Relaxed point defects in InTaO4 (P2/c)

Each is one defect in a periodic cell, named by the atoms that it adds and removes. Nearby atoms may have rearranged, and its site needn't be the most stable one. Unless it was free, the lattice is the bulk crystal's, which may come from another functional.

One interstitial S atom (In16O64STa16, charge +3, atomic moments summing to 0.8 μB), loosely relaxed in r2SCAN:
97
Lattice="9.6849 -5.7991 0.0099 -9.6849 -5.7991 -0.0099 0.2475 -5.7991 -10.3331" pbc="T T T"
O 1.508 -14.873 -10.157
O -3.163 -9.264 -9.988
O 1.651 -9.332 -10
O -3.205 -15.093 -9.95
O 6.279 -12.322 -9.86
O -3.489 -12.236 -9.828
O 1.405 -12.215 -9.786
O 1.506 -6.628 -9.551
In -0.202 -15.871 -9.342
In 5.157 -10.692 -9.057
In -4.585 -10.496 -9.056
Ta -2.297 -13.405 -8.972
Ta 2.629 -13.431 -9.044
In 0.182 -10.551 -9.004
Ta -2.148 -7.664 -9.029
Ta 2.865 -8.127 -8.935
S -7.659 -11.152 -8.822
O -5.803 -12.415 -8.29
O -0.925 -6.36 -8.344
O 3.907 -12.322 -8.22
O -1.029 -12.221 -8.227
O -6.064 -9.305 -8.078
O 3.755 -9.483 -7.972
O -1.141 -9.221 -8.015
O -1.197 -14.91 -7.926
O 1.535 -13.961 -7.428
O 1.596 -8.232 -7.395
O -3.256 -8.074 -7.424
O 6.342 -8.086 -7.382
O 1.586 -5.333 -7.307
O 1.335 -10.964 -7.2
O -3.53 -10.89 -7.242
O 6.229 -10.907 -7.229
In 0.095 -6.917 -6.53
In 0.109 -12.653 -6.446
Ta -2.285 -9.703 -6.439
Ta 7.405 -9.701 -6.372
In -4.612 -6.779 -6.435
In 4.974 -6.811 -6.404
Ta 2.511 -9.793 -6.308
Ta -6.982 -9.489 -6.319
O -5.871 -10.876 -5.69
O -1.053 -10.901 -5.655
O -0.986 -5.117 -5.724
O 3.811 -10.962 -5.6
O -1.265 -8.104 -5.465
O 3.564 -8.133 -5.487
O -6.05 -8.063 -5.445
O 8.419 -8.105 -5.438
O -8.217 -9.277 -4.844
O -3.37 -9.266 -4.835
O 1.469 -9.334 -4.758
O 6.326 -9.289 -4.796
O 1.256 -6.486 -4.75
O 1.256 -12.296 -4.63
O -3.554 -6.453 -4.618
O 6.1 -6.483 -4.62
In -4.751 -10.566 -3.885
Ta -2.322 -7.675 -3.864
Ta 2.49 -7.631 -3.904
In 0.062 -4.806 -3.884
In 0.029 -10.577 -3.823
In 4.942 -10.555 -3.825
Ta 7.341 -7.685 -3.837
Ta -7.224 -7.646 -3.777
O -1.105 -12.28 -3.092
O -5.972 -6.454 -3.053
O -1.096 -6.49 -3.059
O 3.72 -6.456 -3.095
O -6.186 -9.294 -2.935
O -1.35 -9.264 -2.885
O 3.539 -9.246 -2.912
O -1.301 -3.493 -2.897
O 1.415 -8.071 -2.299
O -3.44 -8.078 -2.223
O 6.292 -8.115 -2.216
O 1.446 -2.279 -2.166
O 1.21 -5.136 -2.094
O 5.982 -5.104 -2.059
O 1.19 -10.923 -1.993
O -3.651 -5.097 -2.026
Ta 2.442 -9.632 -1.355
Ta -2.521 -9.658 -1.339
In 4.861 -6.874 -1.308
In -4.86 -6.78 -1.267
Ta 2.47 -3.986 -1.325
Ta -2.366 -3.921 -1.282
In -0.022 -1.033 -1.291
In 0.011 -6.858 -1.239
O -1.25 -10.958 -0.645
O 3.684 -5.154 -0.485
O -6.076 -5.061 -0.465
O -1.155 -5.142 -0.487
O 3.467 -8.102 -0.298
O 3.541 -2.393 -0.313
O -1.293 -2.34 -0.288
O -1.356 -8.176 -0.199

One interstitial S atom (In16O64STa16, charge +5, atomic moments summing to 0.9 μB), loosely relaxed in r2SCAN:
97
Lattice="9.6849 -5.7991 0.0099 -9.6849 -5.7991 -0.0099 0.2475 -5.7991 -10.3331" pbc="T T T"
O -3.206 -15.094 -9.964
O 1.572 -15.061 -9.973
O -3.257 -9.294 -9.985
O 1.644 -9.259 -10.012
O -3.43 -12.238 -9.889
O 6.268 -12.281 -9.823
O 1.399 -12.245 -9.774
O 1.401 -6.49 -9.81
Ta -2.18 -13.406 -9.146
In -4.675 -10.579 -9.064
In 0.266 -10.544 -9.057
In 0.256 -16.413 -9.012
Ta 2.64 -13.455 -9.039
In 5.033 -10.574 -9.035
Ta 2.649 -7.69 -9.041
Ta -2.183 -7.639 -9.018
O -5.826 -12.255 -8.274
O -0.983 -12.279 -8.263
O 3.88 -12.253 -8.28
O -0.969 -6.474 -8.161
O -1.155 -15.085 -8.092
O -6.02 -9.268 -8.109
O -1.179 -9.31 -8.126
O 3.678 -9.266 -8.065
O 6.332 -8.062 -7.46
O 1.575 -13.891 -7.425
O -3.244 -8.088 -7.402
O 1.582 -8.114 -7.422
O -3.513 -10.938 -7.273
O 1.333 -10.894 -7.227
O 6.202 -10.904 -7.223
O 1.269 -5.097 -7.142
Ta 7.306 -9.483 -6.653
Ta -2.229 -9.769 -6.577
In 0.174 -12.638 -6.467
Ta -7.081 -9.684 -6.531
Ta 2.576 -9.7 -6.472
In -4.701 -6.8 -6.526
In 0.208 -6.901 -6.421
In 4.896 -6.777 -6.441
O -5.907 -10.892 -5.661
O -1.053 -10.926 -5.666
O 3.837 -10.917 -5.686
O -1.226 -8.161 -5.482
O -6.002 -8.087 -5.504
O 8.386 -8.138 -5.519
O 3.589 -8.108 -5.435
O -1.288 -5.099 -5.329
O -8.156 -9.133 -4.963
O -3.413 -9.344 -4.881
O 6.338 -9.452 -4.783
O 1.489 -9.256 -4.847
O 1.327 -12.263 -4.693
O 6.101 -6.536 -4.664
O 1.196 -6.412 -4.596
O -3.284 -6.347 -4.602
S -2.202 -5.312 -4.087
In 0.177 -10.631 -3.906
Ta -2.335 -8.162 -3.869
Ta -7.107 -7.651 -3.918
Ta 7.355 -7.67 -3.875
In -4.821 -10.638 -3.846
In 4.682 -10.414 -3.831
Ta 2.453 -7.669 -3.846
In 0.513 -4.552 -3.743
O -1.332 -6.34 -3.291
O -1.064 -12.348 -3.104
O 3.718 -6.493 -3.062
O -5.872 -6.445 -3.133
O -1.318 -3.721 -3.045
O -1.25 -9.358 -2.876
O -6.158 -9.278 -2.943
O 3.442 -9.176 -2.824
O -3.43 -8.152 -2.276
O 1.318 -8.101 -2.263
O 6.336 -8.139 -2.257
O 1.408 -2.371 -2.346
O -3.603 -5.068 -2.179
O 1.209 -10.934 -2.067
O 6.087 -5.14 -2.084
O 1.278 -5.155 -1.953
In 4.871 -6.877 -1.28
In -4.805 -6.793 -1.334
In 0.078 -1.059 -1.293
Ta -2.425 -9.79 -1.188
Ta 2.377 -9.699 -1.226
In 0.08 -6.796 -1.221
Ta -2.432 -3.882 -1.18
Ta 2.539 -3.867 -1.246
O -6.01 -5.095 -0.551
O -1.16 -10.951 -0.462
O -1.163 -5.136 -0.531
O 3.748 -5.102 -0.524
O -1.401 -8.073 -0.395
O 3.435 -8.095 -0.325
O -1.372 -2.327 -0.338
O 3.494 -2.283 -0.344

One interstitial Co atom (CoIn16O64Ta16, charge +3), loosely relaxed in r2SCAN:
97
Lattice="9.6849 -5.7991 0.0099 -9.6849 -5.7991 -0.0099 0.2475 -5.7991 -10.3331" pbc="T T T"
O -3.211 -15.107 -9.978
O 1.616 -15.077 -9.983
O -3.254 -9.303 -10.016
O 1.617 -9.273 -10.008
O -3.426 -12.261 -9.884
O 1.386 -12.273 -9.826
O 6.26 -12.297 -9.823
O 1.409 -6.477 -9.811
Ta -2.214 -13.458 -9.079
In -4.66 -10.587 -9.051
In 0.229 -10.576 -9.059
In 0.251 -16.384 -9.039
Ta 2.637 -13.447 -9.041
In 5.048 -10.577 -9.022
Ta -2.196 -7.659 -9.013
Ta 2.639 -7.7 -9.041
O -5.816 -12.278 -8.28
O -0.983 -12.297 -8.261
O 3.891 -12.274 -8.257
O -0.983 -6.462 -8.209
O -1.155 -15.101 -8.076
O -6.026 -9.279 -8.109
O -1.197 -9.307 -8.114
O 3.658 -9.274 -8.076
O 1.572 -13.883 -7.426
O -3.264 -8.094 -7.421
O 1.562 -8.089 -7.408
O 6.39 -8.115 -7.402
O -3.509 -10.926 -7.262
O 1.309 -10.894 -7.243
O 6.198 -10.899 -7.214
O 1.278 -5.079 -7.175
Ta 7.425 -9.637 -6.551
In 0.161 -12.63 -6.459
Ta -7.082 -9.682 -6.511
Ta -2.249 -9.743 -6.509
Ta 2.541 -9.691 -6.483
In -4.673 -6.823 -6.466
In 4.948 -6.818 -6.463
In 0.149 -6.83 -6.43
O -5.886 -10.904 -5.688
O -1.048 -10.921 -5.657
O 3.782 -10.942 -5.736
O -6.049 -8.105 -5.497
O -1.233 -8.144 -5.5
O 8.381 -8.101 -5.498
O 3.629 -8.147 -5.448
O -1.158 -5.068 -5.437
O -3.368 -9.3 -4.87
O -8.174 -9.205 -4.912
O 1.516 -9.289 -4.829
O 1.285 -12.273 -4.664
O 6.373 -9.473 -4.711
O 1.277 -6.483 -4.663
O 6.098 -6.525 -4.662
O -3.483 -6.446 -4.604
In -4.78 -10.574 -3.88
In 0.124 -10.574 -3.877
In 4.653 -10.523 -3.903
Ta -2.328 -7.885 -3.879
Ta -7.17 -7.685 -3.902
Ta 2.513 -7.685 -3.858
Ta 7.358 -7.642 -3.869
Co -2.329 -5.081 -3.879
In 0.375 -4.726 -3.847
O -1.174 -6.445 -3.155
O -1.068 -12.324 -3.086
O -5.933 -6.481 -3.098
O 3.743 -6.473 -3.086
O -1.344 -3.675 -3.039
O -6.171 -9.287 -2.929
O -1.289 -9.3 -2.889
O 3.519 -9.204 -2.845
O -3.423 -8.143 -2.258
O 1.392 -8.104 -2.262
O -3.498 -5.067 -2.322
O 1.4 -2.345 -2.299
O 6.334 -8.101 -2.24
O 1.23 -10.903 -2.07
O 6.076 -5.122 -2.09
O 1.247 -5.141 -2.014
In -4.806 -6.828 -1.331
In 0.018 -6.822 -1.293
In 4.867 -6.831 -1.291
Ta 2.488 -3.891 -1.267
In 0.082 -1.018 -1.284
Ta -2.407 -9.743 -1.248
Ta 2.425 -9.681 -1.247
Ta -2.396 -3.837 -1.198
O -5.936 -5.078 -0.582
O -1.148 -10.926 -0.495
O -1.17 -5.1 -0.534
O 3.719 -5.095 -0.505
O -1.392 -8.093 -0.337
O 3.456 -8.083 -0.322
O -1.362 -2.316 -0.345
O 3.466 -2.289 -0.34

One interstitial Co atom (CoIn16O64Ta16, charge +1, atomic moments summing to 2 μB), loosely relaxed in r2SCAN:
97
Lattice="9.6849 -5.7991 0.0099 -9.6849 -5.7991 -0.0099 0.2475 -5.7991 -10.3331" pbc="T T T"
O -3.237 -15.083 -9.983
O 1.621 -15.105 -9.991
O -3.231 -9.282 -10.008
O 1.612 -9.31 -9.985
O -3.447 -12.293 -9.793
O 1.38 -12.304 -9.797
O 6.236 -12.281 -9.804
O 1.371 -6.503 -9.812
Ta 2.65 -13.499 -9.054
In -4.644 -10.553 -9.061
In 0.207 -16.368 -9.028
Ta -2.217 -13.513 -9.042
In 0.201 -10.577 -9.02
In 5.032 -10.571 -9.025
Ta -2.21 -7.681 -9.038
Ta 2.603 -7.708 -9.045
O -5.859 -12.266 -8.299
O -0.983 -12.287 -8.178
O 3.863 -12.292 -8.244
O -0.98 -6.485 -8.24
O -1.221 -15.095 -8.061
O -6.029 -9.29 -8.068
O -1.195 -9.288 -8.07
O 3.668 -9.268 -8.036
O 1.561 -13.947 -7.445
O -3.295 -8.092 -7.419
O 1.558 -8.11 -7.401
O 6.369 -8.065 -7.352
O -3.572 -10.868 -7.241
O 1.359 -10.913 -7.241
O 6.165 -10.907 -7.225
O 1.326 -5.115 -7.224
Ta -7.123 -9.708 -6.461
In 4.788 -6.842 -6.465
In 0.349 -12.641 -6.416
Co -2.274 -12.227 -6.448
Ta 2.574 -9.708 -6.43
Ta 7.41 -9.749 -6.435
Ta -2.274 -9.648 -6.444
In -4.705 -6.835 -6.447
In 0.155 -6.835 -6.443
O -0.977 -10.867 -5.651
O 3.809 -10.914 -5.655
O -1.03 -5.108 -5.653
O -5.908 -10.913 -5.648
O -1.234 -13.863 -5.529
O -6.108 -8.11 -5.49
O -1.254 -8.092 -5.471
O 3.575 -8.147 -5.436
O -8.216 -9.268 -4.854
O -3.356 -9.287 -4.822
O 1.48 -9.288 -4.824
O 6.357 -9.295 -4.819
O -3.568 -6.485 -4.651
O 6.122 -6.487 -4.705
O 1.31 -12.265 -4.592
O 1.273 -6.492 -4.637
In -4.749 -10.578 -3.869
In 4.929 -10.569 -3.852
Ta -2.338 -7.682 -3.853
In 0.104 -4.771 -3.854
In 0.095 -10.552 -3.831
Ta -7.152 -7.708 -3.845
Ta 2.486 -7.7 -3.827
Ta 7.354 -7.713 -3.839
O -1.101 -12.293 -3.098
O -5.919 -6.504 -3.079
O -1.099 -6.482 -3.077
O 3.757 -6.505 -3.085
O -6.161 -9.311 -2.906
O -1.319 -9.283 -2.883
O 3.515 -9.305 -2.891
O -1.311 -3.484 -2.908
O 6.265 -8.101 -2.25
O -3.413 -8.103 -2.235
O 1.414 -8.121 -2.227
O 1.426 -2.324 -2.237
O -3.632 -5.104 -2.058
O 1.21 -5.124 -2.052
O 6.056 -5.113 -2.057
O 1.204 -10.927 -2.044
Ta -2.402 -9.708 -1.28
Ta 2.444 -9.727 -1.274
In -4.813 -6.836 -1.27
In 0.018 -6.828 -1.274
In 4.871 -6.828 -1.274
Ta -2.393 -3.908 -1.278
Ta 2.445 -3.917 -1.273
In 0.017 -1.037 -1.287
O -1.165 -10.904 -0.498
O -6.001 -5.127 -0.514
O -1.167 -5.112 -0.489
O 3.679 -5.124 -0.493
O -1.376 -8.101 -0.298
O 3.476 -8.122 -0.32
O -1.383 -2.304 -0.322
O 3.463 -2.324 -0.311

One interstitial Co atom (CoIn16O64Ta16, charge -1), loosely relaxed in r2SCAN:
97
Lattice="9.6849 -5.7991 0.0099 -9.6849 -5.7991 -0.0099 0.2475 -5.7991 -10.3331" pbc="T T T"
O -3.222 -15.076 -10.063
O 1.597 -15.07 -9.979
O -3.214 -9.264 -10.008
O 1.621 -9.278 -10.017
O -3.431 -12.269 -9.835
O 1.396 -12.262 -9.839
O 6.242 -12.265 -9.821
O 1.379 -6.48 -9.843
Ta -2.153 -13.482 -9.099
Ta 2.625 -13.465 -9.06
In -4.623 -10.526 -9.091
In 0.187 -10.526 -9.074
Ta 2.607 -7.68 -9.063
In 0.178 -16.345 -9.035
In 5.072 -10.526 -9.045
Ta -2.207 -7.659 -9.035
O -0.956 -12.258 -8.291
O 3.875 -12.265 -8.307
O -5.835 -12.243 -8.341
O -0.973 -6.463 -8.265
O -1.194 -15.053 -8.094
O -6.016 -9.263 -8.093
O -1.181 -9.255 -8.066
O 3.647 -9.264 -8.067
O 6.394 -8.107 -7.553
O 1.58 -13.875 -7.42
O -3.296 -8.099 -7.429
O 1.561 -8.056 -7.415
O -3.493 -10.864 -7.288
O 1.291 -10.866 -7.278
O 1.368 -5.094 -7.274
O 6.158 -10.904 -7.23
In 5.015 -6.741 -6.612
In 0.167 -12.592 -6.491
Ta -7.107 -9.691 -6.486
Ta -2.257 -9.679 -6.458
Ta 2.547 -9.71 -6.475
In -4.713 -6.828 -6.505
In 0.135 -6.774 -6.458
Ta 7.323 -9.623 -6.43
O 3.636 -11.045 -5.756
O -5.871 -10.92 -5.722
O -1.026 -10.887 -5.693
O -0.988 -5.061 -5.75
O -1.216 -13.834 -5.535
O -6.074 -8.13 -5.501
O -1.26 -8.086 -5.505
O 3.605 -8.137 -5.425
O -8.182 -9.297 -4.858
Co 5.422 -8.544 -4.947
O -3.34 -9.317 -4.841
O 1.464 -9.274 -4.849
O 1.274 -12.3 -4.657
O -3.616 -6.547 -4.686
O 1.259 -6.484 -4.647
O 6.096 -6.537 -4.636
O 6.838 -9.599 -4.468
In 4.844 -10.658 -3.877
In -4.758 -10.612 -3.907
In 0.086 -10.569 -3.872
Ta -7.179 -7.71 -3.899
Ta -2.35 -7.683 -3.888
Ta 7.442 -7.736 -3.86
In 0.028 -4.735 -3.91
Ta 2.446 -7.696 -3.823
O -1.085 -12.196 -3.069
O -5.941 -6.526 -3.08
O 3.724 -6.507 -3.076
O -1.132 -6.448 -3.115
O -6.149 -9.321 -2.937
O -1.313 -9.266 -2.931
O 3.44 -9.288 -2.853
O -1.104 -3.353 -2.724
O -3.414 -8.103 -2.271
O 1.37 -8.095 -2.23
O 6.335 -8.078 -2.184
O 1.478 -2.288 -2.247
O 1.197 -10.912 -2.062
O -3.627 -5.104 -2.05
O 1.209 -5.091 -2.1
O 6.043 -5.111 -2.086
Ta -2.389 -9.723 -1.328
Ta 2.415 -9.722 -1.26
In -4.801 -6.835 -1.28
In 0.003 -6.78 -1.309
In 4.876 -6.832 -1.286
Ta -2.401 -3.88 -1.3
Ta 2.457 -3.909 -1.313
In 0.001 -1.061 -1.312
O -1.167 -10.908 -0.512
O -6.012 -5.118 -0.519
O -1.174 -5.114 -0.504
O 3.691 -5.103 -0.513
O -1.35 -8.117 -0.377
O 3.465 -8.107 -0.325
O -1.342 -2.312 -0.254
O 3.474 -2.315 -0.324

One interstitial Co atom (CoIn16O64Ta16, charge -3), loosely relaxed in r2SCAN:
97
Lattice="9.6849 -5.7991 0.0099 -9.6849 -5.7991 -0.0099 0.2475 -5.7991 -10.3331" pbc="T T T"
O -3.201 -15.103 -10.065
O 1.599 -15.11 -9.987
O -3.238 -9.289 -9.956
O 1.643 -9.301 -10.026
O 1.384 -6.536 -9.876
O -3.432 -12.333 -9.799
O 1.42 -12.29 -9.799
O 6.201 -12.302 -9.809
In 0.193 -16.419 -9.052
Ta -2.128 -13.519 -9.082
In 5.056 -10.518 -9.063
Ta 2.647 -13.516 -9.041
In -4.609 -10.639 -9.034
In 0.219 -10.516 -9.015
Ta -2.257 -7.672 -8.971
Ta 2.629 -7.681 -9.034
O -0.927 -12.281 -8.288
O 3.859 -12.287 -8.279
O -0.976 -6.495 -8.253
O -5.814 -12.327 -8.213
O -1.148 -15.091 -8.122
O -6.007 -9.316 -8.092
O 3.618 -9.302 -8.056
O -1.213 -9.29 -8.043
O 6.387 -8.133 -7.6
O 1.49 -8.124 -7.471
O 1.593 -13.92 -7.411
O -3.319 -8.133 -7.373
O 6.144 -10.91 -7.307
O 1.396 -5.132 -7.267
O -3.502 -10.949 -7.222
O 1.333 -10.9 -7.232
In 0.183 -12.635 -6.48
Ta -7.077 -9.733 -6.46
In -4.705 -6.753 -6.483
Ta -2.281 -9.738 -6.433
Ta 2.554 -9.683 -6.419
Ta 7.321 -9.636 -6.43
In 5.084 -6.926 -6.354
In 0.164 -6.829 -6.443
O -1.004 -5.18 -5.824
O -5.847 -10.923 -5.678
O -0.999 -10.925 -5.729
O 3.775 -10.871 -5.652
O -1.171 -13.905 -5.536
O -1.197 -8.16 -5.479
O -6.041 -8.106 -5.525
O 3.389 -8.016 -5.516
O 5.948 -8.662 -5.305
O -8.126 -9.294 -4.839
O -3.326 -9.324 -4.826
O 1.424 -9.3 -4.806
O -3.49 -6.604 -4.773
O 1.336 -12.306 -4.671
O 1.207 -6.435 -4.589
O 6.213 -6.394 -4.551
Co -2.408 -4.993 -4.409
In 0.059 -10.655 -3.881
In -4.708 -10.614 -3.867
Ta 7.339 -7.891 -3.917
Ta -7.076 -7.664 -3.894
Ta -2.274 -7.733 -3.875
In 0.018 -4.586 -3.856
In 4.995 -10.33 -3.788
Ta 2.414 -7.665 -3.846
O -1.139 -12.285 -3.173
O -5.852 -6.47 -3.117
O 3.715 -6.513 -3.079
O -1.089 -6.503 -3.032
O -6.083 -9.298 -2.926
O -1.29 -9.333 -2.924
O 3.436 -9.278 -2.882
O -1.003 -3.107 -2.516
O -3.399 -8.143 -2.281
O 6.221 -8.173 -2.234
O 1.378 -8.108 -2.209
O 1.585 -2.254 -2.239
O 1.192 -10.952 -2.063
O 1.233 -5.068 -2.093
O 6.034 -5.134 -2.013
O -3.58 -5.2 -1.777
In -0.072 -1.181 -1.389
Ta 2.402 -9.752 -1.277
Ta -2.367 -9.748 -1.318
In -4.786 -6.87 -1.284
In 4.862 -6.856 -1.287
In 0.039 -6.774 -1.262
Ta 2.477 -3.891 -1.31
Ta -2.388 -3.874 -1.246
O -1.155 -10.968 -0.537
O -6.041 -5.14 -0.487
O -1.109 -5.086 -0.468
O 3.688 -5.119 -0.515
O -1.333 -8.146 -0.385
O 3.456 -8.13 -0.325
O 3.518 -2.335 -0.28
O -1.391 -2.319 -0.166

One interstitial Co atom (CoIn16O64Ta16, charge -2, atomic moments summing to 1.1 μB), loosely relaxed in r2SCAN:
97
Lattice="9.6849 -5.7991 0.0099 -9.6849 -5.7991 -0.0099 0.2475 -5.7991 -10.3331" pbc="T T T"
O -3.225 -9.327 -10.063
O -3.187 -15.13 -10.023
O 1.612 -15.127 -9.994
O 1.649 -9.295 -10.021
O 1.393 -6.512 -9.861
O -3.405 -12.324 -9.847
O 1.413 -12.301 -9.81
O 6.206 -12.313 -9.795
Ta -2.159 -13.528 -9.076
In -4.586 -10.617 -9.055
In 0.212 -10.546 -9.054
In 0.178 -16.416 -9.036
Ta 2.638 -13.523 -9.042
In 5.064 -10.546 -9.029
Ta -2.251 -7.727 -9.013
Ta 2.637 -7.672 -9.04
O -0.932 -12.311 -8.288
O 3.862 -12.3 -8.273
O -5.803 -12.311 -8.231
O -1.003 -6.524 -8.244
O -6.02 -9.327 -8.098
O -1.222 -9.331 -8.069
O 3.627 -9.295 -8.06
O -1.184 -15.125 -8.031
O 1.499 -8.103 -7.46
O 6.402 -8.139 -7.544
O 1.577 -13.921 -7.418
O -3.332 -8.166 -7.407
O -3.505 -10.968 -7.239
O 1.318 -10.901 -7.248
O 6.131 -10.902 -7.213
O 1.333 -5.121 -7.229
In 0.166 -12.651 -6.473
Ta -2.284 -9.759 -6.451
Ta -7.082 -9.739 -6.468
Ta 2.525 -9.674 -6.453
In -4.703 -6.807 -6.484
Ta 7.324 -9.662 -6.366
In 5.062 -6.937 -6.369
In 0.127 -6.819 -6.425
O -5.866 -10.935 -5.682
O -1.005 -10.937 -5.728
O 3.766 -10.869 -5.678
O -1.138 -5.218 -5.679
O -1.243 -8.159 -5.496
O 8.488 -8.152 -5.472
O -6.05 -8.121 -5.529
O 3.404 -8.027 -5.52
O 5.922 -8.744 -5.225
O -8.129 -9.269 -4.85
O -3.352 -9.328 -4.846
O 1.422 -9.278 -4.826
O 1.308 -12.304 -4.671
O -3.584 -6.566 -4.695
O 1.214 -6.417 -4.598
O 6.202 -6.381 -4.597
In -4.729 -10.609 -3.871
In 0.074 -10.606 -3.889
In 4.944 -10.338 -3.932
Ta -2.33 -7.765 -3.881
Ta 7.359 -7.77 -3.869
Ta -7.083 -7.648 -3.895
Ta 2.428 -7.648 -3.864
Co -2.317 -5.132 -3.888
In 0.094 -4.529 -3.807
O -1.172 -12.176 -3.155
O -5.87 -6.418 -3.156
O -1.077 -6.57 -3.063
O 3.724 -6.507 -3.08
O -6.079 -9.28 -2.934
O -1.305 -9.327 -2.912
O 3.474 -9.272 -2.911
O -0.895 -2.934 -2.516
O -3.417 -8.16 -2.263
O 6.223 -8.154 -2.269
O 1.395 -8.121 -2.231
O 1.622 -2.23 -2.232
O 1.208 -10.936 -2.074
O -3.527 -5.211 -2.081
O 1.266 -5.071 -2.065
O 6.034 -5.139 -2.022
Ta -2.297 -3.861 -1.381
In -0.034 -1.135 -1.379
Ta -2.372 -9.758 -1.309
Ta 2.427 -9.739 -1.291
In 4.863 -6.853 -1.277
In -4.781 -6.818 -1.33
In 0.047 -6.808 -1.278
Ta 2.507 -3.873 -1.295
O -1.153 -10.968 -0.519
O -5.991 -5.12 -0.527
O -1.104 -5.103 -0.538
O 3.712 -5.102 -0.501
O -1.326 -8.164 -0.351
O 3.451 -8.122 -0.333
O 3.527 -2.302 -0.289
O -1.376 -2.339 -0.202

One interstitial Co atom (CoIn16O64Ta16, atomic moments summing to 1.1 μB), loosely relaxed in r2SCAN:
97
Lattice="9.6849 -5.7991 0.0099 -9.6849 -5.7991 -0.0099 0.2475 -5.7991 -10.3331" pbc="T T T"
O -3.225 -15.086 -10.018
O 1.586 -15.055 -9.989
O -3.227 -9.287 -10.012
O 1.611 -9.291 -10.011
O -3.464 -12.318 -9.774
O 1.404 -12.258 -9.817
O 6.24 -12.284 -9.823
O 1.403 -6.492 -9.826
In -4.613 -10.57 -9.061
Ta -2.212 -7.706 -9.071
In 0.204 -16.368 -9.031
Ta -2.198 -13.505 -9.021
Ta 2.638 -13.463 -9.041
In 0.199 -10.558 -9.046
In 5.076 -10.558 -9.036
Ta 2.638 -7.689 -9.041
O -5.812 -12.291 -8.266
O -0.964 -12.284 -8.26
O 3.873 -12.259 -8.264
O -0.944 -6.519 -8.32
O -1.182 -15.086 -8.079
O -5.995 -9.256 -8.103
O -1.184 -9.287 -8.073
O 3.664 -9.292 -8.071
O 1.573 -13.892 -7.424
O -3.277 -8.1 -7.433
O 1.564 -8.129 -7.435
O 6.411 -8.12 -7.388
O 1.417 -5.122 -7.289
O -3.507 -10.9 -7.237
O 1.332 -10.906 -7.239
O 6.19 -10.901 -7.223
In 0.155 -12.625 -6.459
Ta -7.068 -9.703 -6.509
Ta -2.272 -9.697 -6.462
Ta 2.58 -9.715 -6.464
In 0.174 -6.868 -6.509
In -4.688 -6.823 -6.489
In 4.994 -6.836 -6.464
Ta 7.44 -9.722 -6.421
O -0.874 -5.134 -5.846
O -5.857 -10.903 -5.689
O -1.037 -10.903 -5.671
O 3.792 -10.926 -5.666
O -6.065 -8.096 -5.499
O -1.243 -8.099 -5.49
O 3.606 -8.122 -5.479
O 8.433 -8.104 -5.472
O -8.154 -9.263 -4.898
O -3.355 -9.275 -4.848
O 1.507 -9.295 -4.841
O 6.306 -9.3 -4.793
O 1.273 -12.286 -4.652
O -3.581 -6.465 -4.689
O 1.302 -6.511 -4.693
O 6.12 -6.473 -4.663
In -4.752 -10.553 -3.881
In 0.097 -10.554 -3.877
Ta -7.173 -7.697 -3.895
Ta -2.327 -7.696 -3.879
Ta 2.516 -7.697 -3.865
Ta 7.357 -7.642 -3.869
Co -2.324 -5.02 -3.874
In 0.245 -4.773 -3.942
In 4.785 -10.571 -3.808
O -1.091 -12.273 -3.087
O -5.956 -6.512 -3.069
O -1.072 -6.469 -3.068
O 3.756 -6.487 -3.099
O -1.275 -3.499 -2.954
O -6.163 -9.295 -2.918
O -1.301 -9.276 -2.911
O 3.497 -9.263 -2.861
O -3.414 -8.098 -2.268
O 1.409 -8.096 -2.26
O 6.281 -8.103 -2.267
O 1.424 -2.322 -2.269
O 1.2 -10.903 -2.069
O 1.236 -5.126 -2.082
O 6.064 -5.103 -2.075
O -3.789 -5.13 -1.913
Ta -2.384 -9.697 -1.296
In -4.831 -6.868 -1.251
In 0.033 -6.823 -1.268
In 4.872 -6.826 -1.291
Ta -2.412 -3.924 -1.329
Ta 2.449 -3.915 -1.285
In 0.033 -1.038 -1.285
Ta 2.412 -9.703 -1.25
O -1.15 -10.9 -0.521
O -6.076 -5.123 -0.468
O -1.163 -5.104 -0.525
O 3.695 -5.108 -0.508
O -1.383 -2.322 -0.36
O -1.379 -8.101 -0.325
O 3.456 -8.094 -0.325
O 3.466 -2.33 -0.314
